Relaxed crystal structures

NaHSO4·H2O (Cc), relaxed in PBE:
{"group": "Cc", "cell": {"a": 7.925, "b": 7.857, "c": 8.174, "beta": 116.09}, "sites": [["Na", "4a", 0, 0.0275, 0], ["H", "4a", 0.0474, 0.258, 0.2904], ["H", "4a", 0.3418, 0.3062, 0.715], ["H", "4a", 0.3881, 0.0363, 0.4988], ["S", "4a", 0.0209, 0.3871, 0.7495], ["O", "4a", 0.0956, 0.247, 0.6818], ["O", "4a", 0.1569, 0.4739, 0.3309], ["O", "4a", 0.3449, 0.0326, 0.0782], ["O", "4a", 0.4345, 0.1725, 0.3668], ["O", "4a", 0.471, 0.3461, 0.7512]]}

NaBH4 (F-43m), relaxed in PBE:
{"group": "F-43m", "cell": {"a": 6.125}, "sites": [["Na", "4a", 0, 0, 0], ["B", "4b", 0.5, 0.5, 0.5], ["H", "16e", 0.6154, 0.6154, 0.6154]]}

NaBH4 (P63mc), relaxed in PBE:
{"group": "P6_3mc", "cell": {"a": 4.237, "c": 7.358}, "sites": [["Na", "2a", 0, 0, 0], ["B", "2b", "1/3", "2/3", 0.2401], ["H", "2b", "1/3", "2/3", 0.4075], ["H", "6c", 0.491, 0.982, 0.187]]}

NaBH4 (P-43m), relaxed in PBE:
{"group": "P-43m", "cell": {"a": 3.965}, "sites": [["Na", "1a", 0, 0, 0], ["B", "1b", 0.5, 0.5, 0.5], ["H", "4e", 0.6782, 0.6782, 0.6782]]}
